Relaxed point defects in Mg2SnGeN4 (Pmn21)

Each is one defect in a periodic cell, named by the atoms that it adds and removes. Nearby atoms may have rearranged, and its site needn't be the most stable one. Unless it was free, the lattice is the bulk crystal's, which may come from another functional.

One N vacancy (Ge8Mg16N31Sn8, charge +3), loosely relaxed in r2SCAN:
63
Lattice="6.5318 5.8556 -5.3288 6.5318 -5.8556 -5.3288 -6.5318 5.8556 -5.3288" pbc="T T T"
Mg 4.911 4.856 -13.335
N 3.264 3.738 -12.759
N 4.778 6.844 -12.733
N 6.535 3.913 -12.555
Mg 1.853 0.78 -10.77
Mg 11.215 0.78 -10.769
Mg 4.917 0.993 -10.651
Mg 8.152 0.993 -10.65
Sn 3.297 3.816 -10.707
Ge 6.535 3.892 -10.69
Mg 1.647 6.889 -10.664
Mg 4.846 6.764 -10.591
N 6.534 2.119 -10.081
N 1.548 4.833 -10.089
N 4.996 4.804 -10.07
N 0.002 7.957 -10.074
N 3.207 1.939 -9.897
N 9.861 1.939 -9.897
N 3.275 7.791 -9.883
Mg 1.626 -0.999 -8.007
Mg 4.84 -0.938 -8.033
Mg 8.229 -0.939 -8.033
Ge 3.273 1.962 -8.024
Sn 6.535 2.022 -8.015
Ge 9.797 1.963 -8.024
Mg 4.901 4.85 -7.998
Mg -1.646 4.9 -7.988
Mg 1.651 4.901 -7.988
Ge 3.253 7.818 -8.025
Sn 0.003 7.87 -7.998
N 4.828 6.889 -7.452
N 3.273 -2.117 -7.431
N 1.76 0.989 -7.403
N 4.795 1.028 -7.421
N 8.276 1.028 -7.42
Sn 0.003 1.992 -7.426
N -3.243 3.733 -7.428
N 3.249 3.733 -7.428
N -1.742 6.879 -7.407
N 1.748 6.879 -7.407
N 6.534 -1.922 -7.312
N 6.534 3.908 -7.229
N 0.002 3.989 -7.222
Ge 6.534 -1.531 -5.545
Sn 3.239 -2.04 -5.378
Sn -3.245 3.807 -5.359
Sn 3.249 3.807 -5.358
Ge 6.534 3.872 -5.368
Mg 1.691 0.908 -5.262
Mg 4.89 1.033 -5.336
Ge 0.002 4.011 -5.33
N 0.002 2.135 -4.887
N 4.988 -1.022 -4.761
N -4.993 4.788 -4.756
N 4.996 4.788 -4.756
N -1.552 4.858 -4.753
N 1.556 4.858 -4.753
N 1.541 -1.052 -4.741
N 3.262 1.935 -4.555
Sn 0.003 2.006 -2.762
Mg 1.636 -1.006 -2.67
Ge 3.284 1.962 -2.696
N 1.709 1.033 -2.124

One N vacancy (Ge8Mg16N31Sn8, charge +2, atomic moments summing to 0.5 μB), loosely relaxed in r2SCAN:
63
Lattice="6.5318 5.8556 -5.3288 6.5318 -5.8556 -5.3288 -6.5318 5.8556 -5.3288" pbc="T T T"
Mg 4.905 4.865 -13.323
N 3.259 3.738 -12.757
N 4.803 6.877 -12.775
N 6.535 3.913 -12.555
Mg 1.789 0.831 -10.697
Mg 11.28 0.831 -10.697
Mg 4.922 0.978 -10.653
Mg 8.147 0.977 -10.653
Sn 3.299 3.829 -10.697
Ge 6.535 3.903 -10.688
Mg 4.917 6.816 -10.659
Mg 1.649 6.866 -10.656
N 6.534 2.126 -10.075
N 1.559 4.836 -10.062
N 5.001 4.836 -10.084
N 0.002 7.956 -10.08
N 3.24 1.946 -9.896
N 9.828 1.946 -9.897
N 3.294 7.776 -9.887
Mg 1.633 -0.991 -7.994
Mg 4.867 -0.955 -8.027
Mg 8.202 -0.956 -8.027
Sn 0.003 2.021 -7.958
Ge 3.281 1.962 -8.023
Sn 6.535 2.024 -8.006
Ge 9.788 1.962 -8.023
Mg -1.647 4.896 -7.959
Mg 1.652 4.896 -7.959
Mg 4.9 4.875 -7.996
Ge 3.27 7.809 -8.019
Sn 0.003 7.874 -8.003
N 3.278 -2.118 -7.428
N 1.735 1.021 -7.446
N 4.799 1.019 -7.416
N 8.27 1.019 -7.416
N -3.263 3.734 -7.42
N 3.268 3.734 -7.42
N -1.739 6.885 -7.411
N 1.746 6.885 -7.411
N 4.822 6.888 -7.397
N 6.534 -1.927 -7.246
N 0.003 3.931 -7.242
N 6.534 3.917 -7.23
Sn 3.237 -2.027 -5.368
Ge 6.534 -1.652 -5.445
Ge 0.002 3.912 -5.358
Ge 6.534 3.877 -5.365
Mg 1.619 0.961 -5.33
Mg 4.887 1.01 -5.327
Sn -3.249 3.807 -5.347
Sn 3.254 3.807 -5.348
N 1.536 -1.019 -4.755
N 0.002 2.123 -4.769
N -1.532 4.833 -4.77
N 1.536 4.833 -4.769
N 4.977 -1.019 -4.733
N -4.994 4.79 -4.745
N 4.998 4.789 -4.745
N 3.242 1.92 -4.559
Mg 1.636 -0.98 -2.667
Sn 0.003 2.012 -2.708
Ge 3.269 1.953 -2.691
N 1.716 1.033 -2.068

One Mg vacancy (Ge8Mg15N32Sn8, charge -1, atomic moments summing to 0.7 μB), loosely relaxed in r2SCAN:
63
Lattice="6.5318 5.8556 -5.3288 6.5318 -5.8556 -5.3288 -6.5318 5.8556 -5.3288" pbc="T T T"
Mg 4.898 4.879 -13.322
N 3.262 3.736 -12.76
N 4.82 6.873 -12.755
N 6.532 3.915 -12.562
Mg 4.827 0.937 -10.692
Mg 11.517 0.939 -10.672
Mg 8.154 0.967 -10.667
Sn 3.229 3.842 -10.696
Ge 6.518 3.892 -10.694
Mg 1.638 6.843 -10.669
Mg 4.919 6.827 -10.66
N 6.492 2.094 -10.094
N 4.986 4.826 -10.095
N 1.529 4.865 -10.079
N -0.015 7.937 -10.107
N -0.072 2.225 -10.039
N 9.829 1.913 -9.912
N 3.285 7.772 -9.905
N 3.309 1.993 -9.834
Mg 4.886 -0.976 -8.012
Mg 8.171 -0.972 -8.007
Mg 1.639 -0.948 -8.012
Ge 9.82 1.947 -8.031
Sn 0.039 2.018 -7.991
Ge 3.25 1.959 -7.976
Sn 6.532 2.017 -8.013
Mg -1.651 4.889 -7.99
Mg 1.635 4.904 -7.99
Mg 4.899 4.892 -8.004
Ge 3.279 7.807 -8.037
Sn 0.001 7.883 -8.037
N 3.271 -2.121 -7.422
N 4.801 1.014 -7.43
N 8.276 1.02 -7.435
N -3.26 3.721 -7.428
N 3.262 3.762 -7.423
N -1.732 6.89 -7.437
N 1.736 6.894 -7.42
N 4.812 6.885 -7.418
N 1.74 1.027 -7.342
N 6.529 -1.914 -7.234
N 0.001 3.933 -7.236
N 6.516 3.904 -7.236
Sn 3.255 -2.033 -5.353
Ge 6.523 -1.889 -5.366
Ge -0.014 3.904 -5.362
Sn 3.275 3.859 -5.351
Ge 6.556 3.895 -5.352
Mg 4.895 0.974 -5.347
Sn -3.308 3.843 -5.341
Mg 1.625 0.969 -5.217
N 4.966 -1.003 -4.753
N -1.552 4.827 -4.767
N 1.526 4.84 -4.76
N 1.522 -1.068 -4.742
N -0.02 2.14 -4.747
N -5.008 4.723 -4.697
N 5.011 4.824 -4.748
N 3.301 1.972 -4.604
Ge 3.25 1.944 -2.724
Mg 1.634 -0.975 -2.623
Sn 0.041 2.014 -2.649
N 1.742 0.994 -2.293

One Ge vacancy (Ge7Mg16N32Sn8, charge -3, atomic moments summing to 0.7 μB), loosely relaxed in r2SCAN:
63
Lattice="6.5318 5.8556 -5.3288 6.5318 -5.8556 -5.3288 -6.5318 5.8556 -5.3288" pbc="T T T"
Mg 4.863 4.879 -13.363
N 4.766 6.852 -12.752
N 3.26 3.736 -12.733
N 6.53 3.951 -12.568
Mg 4.887 0.966 -10.67
Mg 8.173 0.966 -10.67
Sn 3.243 3.835 -10.67
Ge 6.53 3.928 -10.686
Mg 1.619 6.826 -10.651
Mg 4.882 6.801 -10.653
Mg 1.627 0.946 -10.634
Mg 11.434 0.946 -10.634
N 6.53 2.134 -10.108
N 1.526 4.842 -10.069
N 4.973 4.804 -10.073
N -0.002 7.96 -10.093
N -0.002 2.094 -10.023
N 3.251 1.958 -9.896
N 9.809 1.957 -9.895
N 3.241 7.778 -9.891
Mg 8.154 -0.979 -8.051
Mg 1.666 -0.977 -8.035
Mg 4.906 -0.979 -8.05
Ge 3.281 1.949 -8.03
Ge 9.78 1.949 -8.03
Sn 6.531 2.014 -8.033
Mg 4.899 4.904 -7.983
Ge 3.281 7.812 -8.021
Sn -0.002 7.898 -8.02
Sn -0.001 2.017 -7.9
Mg -1.689 4.915 -7.94
Mg 1.687 4.915 -7.942
N -0.001 3.987 -7.481
N 3.269 -2.12 -7.403
N 1.764 0.996 -7.424
N 4.814 1.032 -7.395
N 8.247 1.031 -7.395
N -3.298 3.725 -7.429
N 3.295 3.725 -7.429
N -1.728 6.918 -7.427
N 1.725 6.918 -7.427
N 4.792 6.89 -7.386
N 6.53 3.911 -7.257
N 6.53 -1.96 -7.211
Ge 6.53 3.894 -5.375
Sn 3.285 -2.021 -5.34
Ge 6.53 -1.986 -5.334
Mg 1.647 0.945 -5.325
Mg 4.91 0.97 -5.322
Sn -3.215 3.853 -5.332
Sn 3.212 3.853 -5.333
N -0.002 1.836 -4.797
N -5.032 4.796 -4.773
N 5.027 4.796 -4.773
N 1.555 -1.052 -4.744
N 5.003 -1.014 -4.739
N -1.779 4.999 -4.684
N 1.774 4.998 -4.685
N 3.288 1.922 -4.563
Sn -0.002 2.036 -2.832
Mg 1.63 -0.952 -2.654
Ge 3.248 1.956 -2.692
N 1.737 1.034 -2.058

One interstitial N atom (Ge8Mg16N33Sn8, charge +1), loosely relaxed in r2SCAN:
65
Lattice="6.5318 5.8556 -5.3288 6.5318 -5.8556 -5.3288 -6.5318 5.8556 -5.3288" pbc="T T T"
Mg 4.881 4.918 -13.262
N 4.805 6.92 -12.776
N 3.268 3.727 -12.696
N 6.519 3.944 -12.581
Mg 1.606 0.956 -10.704
Mg 4.931 0.955 -10.704
Mg 8.159 1.004 -10.662
Mg 11.442 1.004 -10.662
Ge 6.557 3.918 -10.717
Mg 1.624 6.875 -10.709
Mg 4.912 6.876 -10.709
Sn 3.268 3.837 -10.546
N 1.477 4.89 -10.158
N 5.057 4.891 -10.161
N 0.021 2.136 -10.107
N 6.515 2.136 -10.107
N -0.016 7.995 -10.118
N 3.269 1.847 -9.924
N 9.8 1.952 -9.918
N 3.267 7.797 -9.909
N 3.262 4.268 -8.227
Ge 3.272 1.601 -8.104
Ge 9.801 1.977 -8.052
Mg 1.415 5.142 -8.116
Mg 5.118 5.141 -8.121
Mg 1.611 -1.011 -8.029
Mg 4.927 -1.013 -8.03
Sn 0.011 2.035 -8.044
Sn 6.527 2.035 -8.044
Mg -1.655 4.876 -8.002
Ge -3.263 7.797 -7.978
Ge 3.269 7.84 -8.04
Sn -0.033 7.932 -8.041
Mg 8.187 -0.938 -7.934
N 3.268 -2.086 -7.455
N 1.689 0.949 -7.408
N 4.851 0.945 -7.409
N 8.265 1.064 -7.447
N -3.264 3.747 -7.427
N -1.714 6.867 -7.437
N 1.705 6.987 -7.408
N 4.832 6.985 -7.408
N 6.55 -1.913 -7.252
N 3.274 3.389 -7.334
N 0.047 3.937 -7.256
N 6.488 3.937 -7.256
Sn 3.268 -2.012 -5.379
Ge 6.51 -1.938 -5.388
Sn -3.264 3.842 -5.358
Ge 0.015 3.916 -5.381
Ge 6.521 3.917 -5.38
Mg 1.627 0.953 -5.313
Mg 4.91 0.953 -5.313
Sn 3.269 3.842 -5.145
N 1.547 -1.033 -4.753
N 4.988 -1.034 -4.753
N 0.021 2.139 -4.788
N -5.01 4.83 -4.782
N -1.518 4.829 -4.782
N 1.535 4.86 -4.745
N 5.001 4.861 -4.743
N 3.268 1.914 -4.534
Mg 1.658 -0.979 -2.673
Sn 0.037 2.074 -2.711
N 1.721 1.012 -2.109

One interstitial N atom (Ge8Mg16N33Sn8, charge +3), loosely relaxed in r2SCAN:
65
Lattice="6.5318 5.8556 -5.3288 6.5318 -5.8556 -5.3288 -6.5318 5.8556 -5.3288" pbc="T T T"
Mg 4.95 4.956 -13.256
N 3.267 3.714 -12.872
N 4.807 6.919 -12.761
N 6.531 3.933 -12.568
Sn 3.266 3.848 -10.757
Mg 1.58 0.941 -10.711
Mg 4.956 0.941 -10.712
Mg 8.168 0.994 -10.679
Mg 11.431 0.995 -10.678
Ge 6.56 3.888 -10.716
Mg 1.636 6.883 -10.706
Mg 4.9 6.882 -10.704
N 1.539 4.839 -10.182
N 4.991 4.837 -10.176
N 0.011 2.118 -10.11
N 6.524 2.119 -10.112
N -0.021 7.982 -10.119
N 3.268 1.92 -9.986
N 9.799 1.945 -9.918
N 3.267 7.798 -9.909
Ge 3.272 1.51 -8.221
Mg 1.272 5.167 -8.196
Mg 5.264 5.164 -8.193
Sn -0.018 2.046 -8.058
Sn 6.556 2.041 -8.06
Ge 9.802 1.968 -8.055
Mg 1.62 -1.029 -8.025
Mg 4.916 -1.034 -8.028
Mg -1.672 4.854 -7.995
Ge 3.267 7.843 -8.05
Sn -0.035 7.933 -8.049
Mg 8.116 -0.901 -7.927
N 3.262 4.496 -7.9
N 3.267 -2.096 -7.429
N 1.716 1.001 -7.445
N 4.826 0.993 -7.446
N 8.265 1.063 -7.433
N -3.265 3.729 -7.422
N -1.704 6.849 -7.434
N 1.71 6.959 -7.429
N 4.824 6.956 -7.428
N 0.042 3.926 -7.252
N 6.494 3.921 -7.251
N 6.535 -1.927 -7.24
N 3.308 3.593 -7.197
Sn 3.266 -2.013 -5.355
Ge 6.505 -1.969 -5.388
Sn -3.264 3.834 -5.359
Ge 0.003 3.905 -5.38
Ge 6.533 3.905 -5.377
Mg 1.626 0.954 -5.341
Mg 4.911 0.952 -5.341
N 5.011 -1.027 -4.751
N 0.025 2.126 -4.791
Sn 3.267 3.868 -4.754
N -5.003 4.828 -4.774
N -1.525 4.828 -4.776
N 1.522 -1.025 -4.749
N 1.506 4.867 -4.724
N 5.029 4.867 -4.724
N 3.268 1.871 -4.553
Mg 1.674 -1.002 -2.665
Ge 3.268 1.842 -2.67
Sn 0.038 2.074 -2.722
N 1.709 0.994 -2.105

One interstitial N atom (Ge8Mg16N33Sn8, charge +2, atomic moments summing to 0.7 μB), loosely relaxed in r2SCAN:
65
Lattice="6.5318 5.8556 -5.3288 6.5318 -5.8556 -5.3288 -6.5318 5.8556 -5.3288" pbc="T T T"
Mg 4.924 4.941 -13.269
N 3.269 3.729 -12.807
N 4.806 6.918 -12.768
N 6.528 3.941 -12.575
Mg 1.601 0.956 -10.701
Mg 4.936 0.956 -10.702
Mg 8.164 1.002 -10.683
Mg 11.437 1.003 -10.682
Sn 3.267 3.852 -10.698
Ge 6.557 3.908 -10.716
Mg 1.631 6.874 -10.706
Mg 4.905 6.873 -10.705
N 1.52 4.856 -10.164
N 5.013 4.855 -10.161
N 0.015 2.131 -10.117
N 6.521 2.13 -10.117
N -0.016 7.991 -10.121
N 3.269 1.919 -9.941
N 9.8 1.946 -9.92
N 3.268 7.798 -9.915
Mg 1.341 5.141 -8.158
Mg 5.188 5.136 -8.155
Ge 3.273 1.586 -8.146
Sn -0.005 2.04 -8.058
Sn 6.543 2.04 -8.058
Ge 9.8 1.971 -8.053
Mg 1.622 -1.015 -8.028
Mg 4.916 -1.017 -8.029
N 3.259 4.327 -7.963
Mg -1.665 4.872 -7.999
Ge -3.264 7.748 -7.991
Ge 3.267 7.833 -8.049
Sn -0.029 7.931 -8.046
Mg 8.144 -0.916 -7.941
N 3.269 -2.099 -7.448
N 1.706 0.979 -7.43
N 4.837 0.973 -7.432
N 8.264 1.061 -7.44
N -3.265 3.739 -7.434
N -1.711 6.866 -7.431
N 1.707 6.96 -7.431
N 4.827 6.957 -7.431
N 0.037 3.931 -7.256
N 6.498 3.931 -7.254
N 6.541 -1.918 -7.248
N 3.28 3.419 -7.203
Sn 3.268 -2.013 -5.37
Ge 6.51 -1.948 -5.389
Sn -3.263 3.838 -5.366
Ge 0.005 3.913 -5.382
Ge 6.533 3.914 -5.38
Mg 1.626 0.957 -5.329
Mg 4.912 0.956 -5.33
Sn 3.27 3.864 -4.935
N 1.535 -1.025 -4.754
N 5 -1.026 -4.754
N 0.02 2.135 -4.793
N -5.003 4.832 -4.778
N -1.524 4.831 -4.779
N 1.516 4.869 -4.738
N 5.022 4.871 -4.735
N 3.268 1.893 -4.542
Mg 1.668 -0.984 -2.671
Sn 0.033 2.073 -2.718
N 1.716 1.01 -2.101

One interstitial Ge atom (Ge9Mg16N32Sn8, charge +4), loosely relaxed in r2SCAN:
65
Lattice="6.5318 5.8556 -5.3288 6.5318 -5.8556 -5.3288 -6.5318 5.8556 -5.3288" pbc="T T T"
Mg 4.907 4.854 -13.438
N 3.257 3.713 -12.951
N 4.654 6.751 -12.671
N 6.494 3.957 -12.558
Sn 3.478 3.924 -10.948
Mg 1.625 0.911 -10.717
Mg 4.887 0.977 -10.671
Mg 11.445 0.972 -10.684
Ge 6.563 3.922 -10.69
Mg 1.626 6.829 -10.633
Mg 4.849 6.815 -10.578
Mg 8.162 1.135 -10.548
N 1.601 4.735 -10.168
N 6.459 2.146 -10.073
N 5.038 4.851 -10.064
N 0.001 7.975 -10.079
N 9.879 1.961 -9.874
N 0.203 2.272 -9.883
N 3.242 7.792 -9.869
N 3.089 2.131 -9.818
Ge 1.667 3.304 -8.975
Mg 4.903 -1.013 -8.065
Mg 8.15 -0.955 -8.116
Mg 1.64 -1.029 -8.017
Ge 9.753 1.949 -8.015
Sn 6.545 2.043 -8.015
Mg -1.62 4.86 -8.021
Mg 4.857 4.878 -8.001
Sn -0.018 7.915 -8.007
Ge 3.271 7.854 -8.01
Ge 3.354 1.778 -7.912
Sn -0.155 1.796 -7.782
N 3.123 3.66 -7.506
N 3.297 -2.084 -7.428
N 4.872 0.949 -7.415
N 1.732 0.965 -7.427
N 8.234 0.991 -7.439
N -3.239 3.713 -7.418
N 0.088 3.817 -7.358
N -1.738 6.869 -7.417
N 4.804 6.886 -7.424
N 6.548 -1.971 -7.333
N 1.727 7.055 -7.312
N 6.493 3.918 -7.243
Mg 1.646 5.127 -7.163
Ge 6.439 -1.889 -5.51
Sn 3.269 -2.005 -5.364
Sn -3.283 3.807 -5.357
Ge -0.024 3.876 -5.379
Ge 6.554 3.886 -5.384
Mg 1.635 0.904 -5.325
Mg 4.948 0.955 -5.319
Sn 3.306 3.779 -5.274
N 1.545 4.877 -4.962
N 5.007 -1.012 -4.779
N 0.005 2.098 -4.843
N -4.997 4.829 -4.77
N -1.53 4.83 -4.829
N 5.008 4.839 -4.835
N 1.552 -1.05 -4.734
N 3.268 1.872 -4.625
Ge 3.263 1.873 -2.752
Mg 1.64 -1.005 -2.659
Sn 0.003 1.967 -2.749
N 1.725 1.004 -2.119

One interstitial Ge atom (Ge9Mg16N32Sn8, charge +2), loosely relaxed in r2SCAN:
65
Lattice="6.5318 5.8556 -5.3288 6.5318 -5.8556 -5.3288 -6.5318 5.8556 -5.3288" pbc="T T T"
Ge 6.525 5.336 -14.341
N 3.184 3.71 -12.68
N 6.53 3.945 -12.687
Mg 4.711 4.971 -12.565
N 4.762 6.996 -12.623
Mg 1.63 1.004 -10.765
Mg 11.433 1.006 -10.768
Mg 4.889 0.973 -10.721
Mg 8.174 0.973 -10.721
Ge 6.532 3.871 -10.709
Mg 1.648 6.804 -10.698
Sn 3.146 3.757 -10.599
Mg 4.9 6.947 -10.548
N 4.959 4.84 -10.29
N 6.531 2.097 -10.2
N -0.001 7.915 -10.201
N 0 2.166 -10.126
N 1.517 4.859 -10.045
N 3.25 1.872 -9.875
N 9.813 1.873 -9.876
N 3.213 7.853 -9.901
Sn 6.532 1.904 -8.136
Mg 4.887 4.899 -8.121
Sn -0.001 7.862 -8.118
Mg 4.893 -0.97 -8.028
Mg 8.171 -0.97 -8.028
Sn -0.001 2.041 -8.012
Ge 3.283 1.96 -8.001
Ge 9.781 1.961 -8.001
Mg -1.633 4.912 -7.976
Mg 1.633 4.913 -7.975
Ge 3.255 7.833 -8.042
N -3.303 3.774 -7.462
N 3.303 3.773 -7.461
N 6.532 3.851 -7.506
N -1.722 6.917 -7.46
N 1.722 6.918 -7.46
N 4.801 6.87 -7.512
N 3.348 -2.146 -7.352
N 4.804 1.007 -7.445
N 8.261 1.007 -7.444
N 1.768 1.139 -7.298
N 6.532 -1.881 -7.235
Mg 1.819 -0.886 -7.248
N 0 3.943 -7.241
Ge 6.532 3.712 -5.689
Ge 6.531 -1.898 -5.367
Mg 4.883 0.948 -5.37
Sn -3.266 3.86 -5.38
Ge 0 3.938 -5.38
Sn 3.264 3.859 -5.38
Sn 3.383 -2.097 -5.27
Mg 1.632 1.09 -5.224
N 1.571 -1.015 -4.961
N -5.13 4.798 -4.942
N 5.128 4.798 -4.948
N -1.549 4.862 -4.784
N 1.548 4.862 -4.783
N 5.013 -0.996 -4.717
N 0.001 2.188 -4.72
N 3.317 1.997 -4.573
Mg 1.645 -0.956 -2.793
Ge 3.277 1.977 -2.713
Sn 0.001 2.081 -2.664
N 1.732 1.014 -2.181

One interstitial Ge atom (Ge9Mg16N32Sn8, charge +3, atomic moments summing to 0.8 μB), loosely relaxed in r2SCAN:
65
Lattice="6.5318 5.8556 -5.3288 6.5318 -5.8556 -5.3288 -6.5318 5.8556 -5.3288" pbc="T T T"
Ge 6.528 5.268 -14.298
N 3.165 3.697 -12.681
N 6.531 3.997 -12.736
N 4.807 6.962 -12.684
Mg 4.671 4.954 -12.547
Mg 1.633 1.005 -10.771
Mg 11.431 1.006 -10.772
Mg 4.893 0.985 -10.725
Mg 8.17 0.985 -10.724
Ge 6.532 3.899 -10.696
Mg 1.645 6.8 -10.699
Sn 3.132 3.748 -10.6
Mg 4.909 6.948 -10.569
N 4.948 4.845 -10.303
N 6.532 2.122 -10.211
N 0 7.926 -10.211
N 0 2.135 -10.108
N 1.509 4.85 -10.037
N 3.251 1.87 -9.877
N 9.813 1.871 -9.877
N 3.219 7.85 -9.913
Sn 6.532 1.909 -8.138
Mg 4.876 4.892 -8.128
Sn 0 7.864 -8.135
Mg 4.906 -0.975 -8.023
Mg 8.157 -0.975 -8.023
Ge 3.281 1.951 -8.011
Ge 9.782 1.951 -8.011
Sn 0 2.109 -8.012
Mg -1.639 4.928 -7.968
Mg 1.638 4.928 -7.967
Ge 3.264 7.826 -8.049
N 6.532 3.861 -7.501
N -1.716 6.936 -7.464
N 1.717 6.936 -7.464
N 4.799 6.856 -7.514
N 3.366 -2.158 -7.353
N 4.8 1.005 -7.447
N 8.264 1.005 -7.447
N 1.725 1.107 -7.356
N -3.295 3.758 -7.438
N 3.295 3.759 -7.438
N 6.532 -1.904 -7.226
Mg 1.859 -0.902 -7.225
N 0 3.978 -7.225
Ge 6.532 3.723 -5.69
Ge 6.531 -1.913 -5.365
Mg 4.886 0.944 -5.371
Sn -3.257 3.866 -5.356
Sn 3.256 3.865 -5.357
Ge 0 3.951 -5.364
Sn 3.398 -2.107 -5.272
Mg 1.622 1.092 -5.242
N 1.582 -1.01 -4.975
N -5.146 4.819 -4.897
N 5.144 4.82 -4.9
N -1.547 4.877 -4.776
N 1.546 4.876 -4.776
N 5.02 -1.005 -4.709
N 0 2.192 -4.729
N 3.312 1.994 -4.584
Mg 1.655 -0.963 -2.8
Ge 3.268 1.97 -2.72
Sn 0 2.063 -2.671
N 1.733 1 -2.184

One interstitial Sn atom (Ge8Mg16N32Sn9, charge +4), loosely relaxed in r2SCAN:
65
Lattice="6.5318 5.8556 -5.3288 6.5318 -5.8556 -5.3288 -6.5318 5.8556 -5.3288" pbc="T T T"
Mg 4.94 4.898 -13.433
N 3.268 3.683 -13.094
N 4.813 6.867 -12.886
N 6.52 3.918 -12.573
Sn 3.268 3.619 -11.06
Mg 1.56 6.877 -10.848
Mg 4.976 6.877 -10.847
Ge 6.505 3.931 -10.702
Mg 1.636 0.914 -10.644
Mg 4.9 0.914 -10.644
Mg 8.168 1.076 -10.566
Mg 11.432 1.075 -10.565
Ge 0.123 9.672 -10.614
N 1.728 4.858 -10.276
N 4.807 4.858 -10.275
N 0.051 2.158 -10.136
N 6.485 2.158 -10.136
N 3.268 1.928 -9.962
N 0.008 7.923 -10.041
N 9.8 2.027 -9.929
N 3.267 7.675 -9.824
Sn 3.266 5.539 -8.943
Mg 8.127 -0.958 -8.103
Sn 0.012 2.049 -8.077
Ge 3.268 2.022 -8.097
Sn 6.525 2.049 -8.077
Ge 9.8 1.967 -8.071
Mg 1.637 -0.904 -7.951
Mg 4.899 -0.905 -7.951
Mg -1.65 4.879 -8.005
Sn -0.019 7.851 -7.988
Ge 3.268 8.015 -7.922
N 8.255 1.011 -7.557
N 1.751 1.115 -7.464
N 4.786 1.115 -7.463
N 3.268 -1.991 -7.353
N -3.264 3.721 -7.42
N 3.268 3.88 -7.429
N -1.737 6.851 -7.399
N 1.816 6.86 -7.439
N 4.72 6.86 -7.44
N 6.547 -1.938 -7.244
N -0.161 3.839 -7.153
N 6.698 3.839 -7.153
Mg 1.46 4.875 -7.096
Mg 5.076 4.875 -7.1
Ge 6.563 -1.925 -5.374
Mg 1.598 0.968 -5.395
Mg 4.938 0.967 -5.395
Sn -3.264 3.814 -5.364
Sn 3.268 -1.916 -5.283
Ge -0.12 3.816 -5.285
Sn 3.268 3.764 -5.158
N 1.491 4.84 -4.928
N 5.045 4.84 -4.928
N 1.475 -0.983 -4.753
N 5.06 -0.983 -4.753
N 3.268 1.814 -4.656
N -0.004 2.068 -4.712
N -4.947 4.786 -4.681
N -1.581 4.786 -4.681
Ge 3.268 1.814 -2.797
Mg 1.655 -0.976 -2.677
Sn 0.023 1.995 -2.659
N 1.742 0.995 -2.071

One interstitial Sn atom (Ge8Mg16N32Sn9, charge +2), loosely relaxed in r2SCAN:
65
Lattice="6.5318 5.8556 -5.3288 6.5318 -5.8556 -5.3288 -6.5318 5.8556 -5.3288" pbc="T T T"
Sn 6.553 5.349 -14.321
N 3.194 3.709 -12.632
N 6.533 3.899 -12.58
N 4.774 6.996 -12.577
Mg 4.716 4.964 -12.435
Mg 1.644 1.017 -10.818
Mg 11.424 1.012 -10.807
Mg 4.881 0.961 -10.715
Mg 8.182 0.96 -10.716
Mg 1.648 6.81 -10.675
Ge 6.532 3.835 -10.629
Sn 3.144 3.747 -10.543
Mg 4.897 6.947 -10.49
N 6.532 2.051 -10.181
N 4.959 4.83 -10.241
N 0.001 7.931 -10.177
N 0.002 2.171 -10.102
N 1.513 4.863 -10.035
N 3.24 1.845 -9.862
N 9.822 1.84 -9.863
N 3.207 7.867 -9.888
Sn 6.534 1.844 -8.13
Mg 4.882 4.891 -8.081
Sn 0.001 7.857 -8.085
Mg 4.867 -0.98 -8.007
Mg 8.193 -0.979 -8.006
Ge 3.274 1.937 -7.986
Ge 9.792 1.932 -7.989
Sn 0.003 2.096 -7.954
Mg -1.63 4.925 -7.977
Mg 1.633 4.924 -7.977
Ge 3.247 7.853 -8.032
N 6.527 3.799 -7.564
N -3.271 3.752 -7.498
N 3.276 3.757 -7.493
N -1.729 6.913 -7.451
N 1.73 6.912 -7.452
N 4.802 6.887 -7.538
N 4.793 0.991 -7.419
N 8.273 0.99 -7.416
N 3.335 -2.145 -7.3
N 6.53 -1.868 -7.229
N 1.765 1.147 -7.236
N 0.001 3.989 -7.213
Mg 1.819 -0.884 -7.082
Ge 6.527 3.693 -5.748
Ge 6.532 -1.891 -5.362
Sn -3.244 3.848 -5.414
Sn 3.248 3.854 -5.41
Ge 0 3.958 -5.351
Mg 4.886 0.954 -5.349
Sn 3.392 -2.114 -5.208
Mg 1.635 1.095 -5.147
N -5.085 4.791 -5.136
N 5.09 4.793 -5.104
N 1.575 -1.027 -4.908
N -1.555 4.861 -4.763
N 1.554 4.861 -4.761
N 5.019 -0.991 -4.706
N -0.002 2.202 -4.717
N 3.33 2.014 -4.562
Mg 1.648 -0.968 -2.741
Ge 3.286 1.997 -2.707
Sn -0.004 2.103 -2.668
N 1.729 1.033 -2.22
